Relaxed structures from a DFT study of the etch step HCl(g) → Cl (on 3 Y) + H (on 1 O) (HCl splitting its H-Cl bond, starting over Y and O) on bare bixbyite Y2O3(111)

They can include metastable forms, forms that only their symmetry keeps from distorting, and reference structures, such as a clean host or a free molecule. Many lattices were held, and may come from another functional. Learned potentials proposed many of the starting structures, and made any amorphous part.

A slab (1 Cl, 1 H, 72 O and 48 Y atoms), relaxed in r2SCAN+rVV10 with the first 40 atoms held:
122
Lattice="14.9658 0 0 -7.4829 12.9608 0 0 0 25" pbc="T T F"
O -0.028 6.558 6
O -1.793 9.699 6
O 1.81 9.658 6.001
O 3.585 6.307 6.317
O -3.818 6.697 6.316
O 0.222 12.912 6.317
O 9.199 3.11 6.449
O 7.665 6.412 6.45
O 10.955 0.029 6.457
O 5.573 3.434 6.451
O 2.027 3.454 6.459
O 9.457 9.473 6.458
Y -0.003 8.639 6.75
Y 7.278 2.026 6.811
Y 9.565 5.29 6.811
Y 5.596 5.64 6.811
Y -1.866 5.791 6.893
Y 3.394 8.45 6.894
Y -1.538 11.675 6.894
Y 11.103 2.109 7.04
Y 3.754 2.286 7.041
Y 1.62 5.534 7.039
Y 7.582 8.562 7.041
Y -3.504 8.785 7.039
Y 1.873 11.597 7.039
Y 0.318 2.337 7.259
Y -5.621 11.512 7.259
Y 5.294 12.068 7.259
O 1.976 0.774 7.368
O 13.301 1.325 7.368
O 7.161 10.857 7.368
O 5.379 0.816 7.641
O 11.563 4.25 7.64
O 5.496 7.889 7.642
O -0.355 4.382 7.806
O 3.86 10.463 7.806
O -3.515 11.071 7.805
O -1.696 7.598 8.076
O 1.743 7.694 8.076
O -0.058 10.624 8.076
O 7.54 2.295 8.972
O 5.671 5.274 8.978
O 9.206 5.406 8.976
O 11.004 1.899 9.215
O 3.625 2.487 9.216
O 7.82 8.572 9.213
O 1.998 5.137 9.374
O -4.06 8.652 9.356
O -5.81 11.655 9.442
O 2.04 12.135 9.354
O 5.518 12.151 9.438
O 0.278 2.102 9.454
Y 2.143 0.885 9.82
Y 5.595 1.327 9.832
Y 11.012 4.159 9.811
Y 5.849 7.441 9.802
Y 7.174 10.668 9.811
Y 13.118 1.39 9.879
Y -0.004 4.324 10.029
Y 7.476 4.32 10.014
Y -3.744 10.798 10.014
Y 3.73 10.805 10.019
Y 9.095 1.185 10.2
Y 3.941 4.479 10.228
Y 1.828 7.265 10.222
Y 9.382 7.295 10.227
Y -2.143 7.76 10.199
Y 0.3 10.93 10.217
O -0.289 6.537 10.612
O 2.01 9.466 10.646
O -1.713 9.94 10.569
O 12.948 3.488 10.714
O 5.461 9.447 10.669
O -3.448 12.948 10.684
O 11.333 6.148 10.825
O 3.962 6.743 10.828
O 7.162 0.067 10.853
O 9.274 3.389 11.045
O 5.751 3.242 11.059
O 7.403 6.359 11.062
O 13.163 0.869 12.035
O 1.69 1.061 11.958
O 7.502 11 11.964
O 0.345 4.263 12.249
O -3.985 10.544 12.231
O 3.738 11.151 12.229
O 9.506 0.805 12.316
O 3.392 4.389 12.4
O 9.579 7.835 12.399
O 0.259 10.686 12.534
O 1.654 7.359 12.722
O -1.995 7.861 12.667
Y -0.32 6.319 12.795
Y -1.865 10.085 12.76
Y 2.195 9.632 12.883
Y 5.611 9.929 12.899
Y -1.649 3.1 13.017
Y 11.207 6.358 12.999
Y 3.834 6.53 13.001
Y -3.943 12.823 12.997
Y 7.492 0 13.105
Y 9.02 9.939 13.131
Y 0.059 0.059 13.185
Y 11.393 0.198 13.235
Y 1.872 2.875 13.156
Y 9.344 3.018 13.215
Y 5.416 3.336 13.229
Y 7.678 6.611 13.228
O 7.309 2.204 13.578
O -2.036 5.184 13.591
O 9.375 5.218 13.592
O 5.759 5.526 13.59
O 4.044 8.608 13.555
O -1.949 12.129 13.571
O 3.811 1.948 13.728
O 7.256 8.705 13.719
O 11.351 2.345 13.75
O 0.025 2.071 14.036
O -5.707 11.924 14.018
O 5.713 11.905 14.251
Cl 2.014 11.838 14.924
H 5.75 11.754 15.201

A slab (1 Cl, 1 H, 72 O and 48 Y atoms), relaxed in r2SCAN+rVV10 with the first 40 atoms held:
122
Lattice="14.9658 0 0 -7.4829 12.9608 0 0 0 25" pbc="T T F"
O -0.028 6.558 6
O -1.793 9.699 6
O 1.81 9.658 6.001
O 3.585 6.307 6.317
O -3.818 6.697 6.316
O 0.222 12.912 6.317
O 9.199 3.11 6.449
O 7.665 6.412 6.45
O 10.955 0.029 6.457
O 5.573 3.434 6.451
O 2.027 3.454 6.459
O 9.457 9.473 6.458
Y -0.003 8.639 6.75
Y 7.278 2.026 6.811
Y 9.565 5.29 6.811
Y 5.596 5.64 6.811
Y -1.866 5.791 6.893
Y 3.394 8.45 6.894
Y -1.538 11.675 6.894
Y 11.103 2.109 7.04
Y 3.754 2.286 7.041
Y 1.62 5.534 7.039
Y 7.582 8.562 7.041
Y -3.504 8.785 7.039
Y 1.873 11.597 7.039
Y 0.318 2.337 7.259
Y -5.621 11.512 7.259
Y 5.294 12.068 7.259
O 1.976 0.774 7.368
O 13.301 1.325 7.368
O 7.161 10.857 7.368
O 5.379 0.816 7.641
O 11.563 4.25 7.64
O 5.496 7.889 7.642
O -0.355 4.382 7.806
O 3.86 10.463 7.806
O -3.515 11.071 7.805
O -1.696 7.598 8.076
O 1.743 7.694 8.076
O -0.058 10.624 8.076
O 7.541 2.292 8.976
O 5.675 5.275 8.977
O 9.203 5.408 8.973
O 11.004 1.906 9.213
O 3.623 2.485 9.219
O 7.823 8.569 9.208
O 0.277 2.111 9.449
O 2 5.131 9.377
O -4.058 8.653 9.358
O -5.811 11.663 9.44
O 2.04 12.131 9.35
O 5.519 12.16 9.444
Y 2.134 0.889 9.83
Y 5.6 1.321 9.834
Y 10.996 4.166 9.8
Y 5.85 7.455 9.811
Y 7.17 10.659 9.809
Y 13.118 1.398 9.86
Y 0.005 4.321 10.022
Y 7.48 4.317 10.016
Y -3.75 10.798 10.018
Y 3.731 10.792 10.026
Y 9.105 1.174 10.217
Y 3.955 4.481 10.214
Y 1.831 7.265 10.224
Y 9.38 7.297 10.225
Y -2.143 7.76 10.198
Y 0.303 10.928 10.216
O -0.287 6.519 10.62
O 2 9.452 10.64
O -1.717 9.939 10.566
O -2.028 3.522 10.697
O 5.467 9.458 10.673
O -3.464 12.956 10.698
O 11.331 6.151 10.823
O 3.963 6.739 10.825
O 7.163 0.065 10.854
O 9.277 3.39 11.05
O 5.752 3.239 11.06
O 7.405 6.359 11.061
O 7.564 10.969 11.944
O 13.234 0.978 12.016
O 1.655 1.114 11.981
O -3.978 10.542 12.237
O 3.684 11.146 12.209
O 9.522 0.806 12.326
O 0.319 4.201 12.285
O 3.39 4.379 12.391
O 9.588 7.829 12.398
O 0.253 10.68 12.526
O 1.655 7.33 12.72
O -1.983 7.855 12.671
Y -0.321 6.316 12.795
Y -1.86 10.087 12.761
Y -1.718 3.13 12.932
Y 2.195 9.637 12.888
Y 11.197 6.362 12.996
Y 3.847 6.551 13
Y 5.614 9.988 12.985
Y -3.944 12.814 13.003
Y 1.949 2.897 13.124
Y 0.036 12.95 13.109
Y 9.365 2.987 13.217
Y 5.447 3.331 13.231
Y 7.679 6.605 13.229
Y 9.038 9.911 13.157
Y 7.476 12.872 13.162
Y 11.487 0.132 13.278
O 7.319 2.201 13.584
O -2.046 5.179 13.587
O 9.384 5.206 13.586
O 5.759 5.514 13.587
O 4.031 8.609 13.564
O -1.947 12.134 13.568
O 3.819 1.957 13.747
O 7.274 8.686 13.723
O 11.386 2.34 13.757
O -5.697 11.922 14.016
O 5.735 11.93 14.028
O 0.025 2.09 14.263
Cl 1.981 11.82 14.918
H -0.144 1.996 15.206

A slab (1 Cl, 1 H, 72 O and 48 Y atoms), relaxed in r2SCAN+rVV10 with the first 40 atoms held:
122
Lattice="14.9658 0 0 -7.4829 12.9608 0 0 0 25" pbc="T T F"
O -0.028 6.558 6
O -1.793 9.699 6
O 1.81 9.658 6.001
O 3.585 6.307 6.317
O -3.818 6.697 6.316
O 0.222 12.912 6.317
O 9.199 3.11 6.449
O 7.665 6.412 6.45
O 10.955 0.029 6.457
O 5.573 3.434 6.451
O 2.027 3.454 6.459
O 9.457 9.473 6.458
Y -0.003 8.639 6.75
Y 7.278 2.026 6.811
Y 9.565 5.29 6.811
Y 5.596 5.64 6.811
Y -1.866 5.791 6.893
Y 3.394 8.45 6.894
Y -1.538 11.675 6.894
Y 11.103 2.109 7.04
Y 3.754 2.286 7.041
Y 1.62 5.534 7.039
Y 7.582 8.562 7.041
Y -3.504 8.785 7.039
Y 1.873 11.597 7.039
Y 0.318 2.337 7.259
Y -5.621 11.512 7.259
Y 5.294 12.068 7.259
O 1.976 0.774 7.368
O 13.301 1.325 7.368
O 7.161 10.857 7.368
O 5.379 0.816 7.641
O 11.563 4.25 7.64
O 5.496 7.889 7.642
O -0.355 4.382 7.806
O 3.86 10.463 7.806
O -3.515 11.071 7.805
O -1.696 7.598 8.076
O 1.743 7.694 8.076
O -0.058 10.624 8.076
O 7.556 2.284 8.979
O 5.669 5.275 8.977
O 9.205 5.406 8.974
O 11.001 1.913 9.215
O 3.63 2.482 9.219
O 7.82 8.568 9.213
O 2 5.135 9.367
O -4.059 8.647 9.356
O -5.806 11.653 9.437
O 2.043 12.136 9.362
O 5.514 12.158 9.449
O 0.273 2.105 9.455
Y 2.138 0.878 9.834
Y 5.602 1.32 9.835
Y 11.008 4.171 9.798
Y 5.845 7.454 9.812
Y 7.174 10.665 9.828
Y 13.107 1.394 9.877
Y 0.004 4.327 10.007
Y 7.467 4.322 10
Y -3.75 10.795 10.015
Y 3.734 10.783 10.02
Y 9.118 1.179 10.228
Y 3.941 4.475 10.226
Y 1.828 7.26 10.221
Y 9.376 7.297 10.229
Y -2.144 7.76 10.196
Y 0.304 10.926 10.217
O -0.292 6.531 10.616
O 1.996 9.45 10.639
O -1.712 9.935 10.571
O -2.014 3.516 10.689
O 5.458 9.455 10.672
O -3.439 12.94 10.682
O 11.332 6.148 10.825
O 3.957 6.736 10.828
O 7.193 0.075 10.874
O 5.753 3.239 11.058
O 9.268 3.405 11.059
O 7.402 6.352 11.063
O 1.684 1.043 11.963
O 7.548 10.976 11.955
O 13.08 0.991 12.052
O 0.331 4.243 12.244
O -3.979 10.532 12.234
O 3.665 11.137 12.214
O 9.571 0.889 12.376
O 3.384 4.375 12.398
O 9.583 7.814 12.404
O 0.255 10.685 12.53
O 1.64 7.333 12.72
O -1.994 7.846 12.683
Y -0.328 6.315 12.794
Y -1.867 10.083 12.763
Y -1.545 3.109 12.94
Y 2.184 9.606 12.887
Y 11.201 6.354 12.995
Y 3.836 6.533 13.004
Y 5.627 9.971 12.983
Y -3.96 12.81 12.999
Y 0.024 12.939 13.112
Y 1.877 2.837 13.157
Y 9.257 3.011 13.196
Y 5.386 3.337 13.222
Y 7.674 6.606 13.233
Y 9.026 9.927 13.151
Y 11.483 0.029 13.298
Y 7.474 12.948 13.284
O 7.293 2.214 13.576
O -2.057 5.138 13.594
O 9.385 5.19 13.619
O 5.755 5.516 13.588
O 4.025 8.601 13.556
O -1.939 12.134 13.561
O 3.807 1.935 13.74
O 7.272 8.676 13.727
O 0.018 2.079 14.044
O -5.694 11.91 14.035
O 5.71 11.891 14.05
O 11.358 2.355 14.076
Cl 1.958 11.82 14.934
H 11.516 2.686 14.969
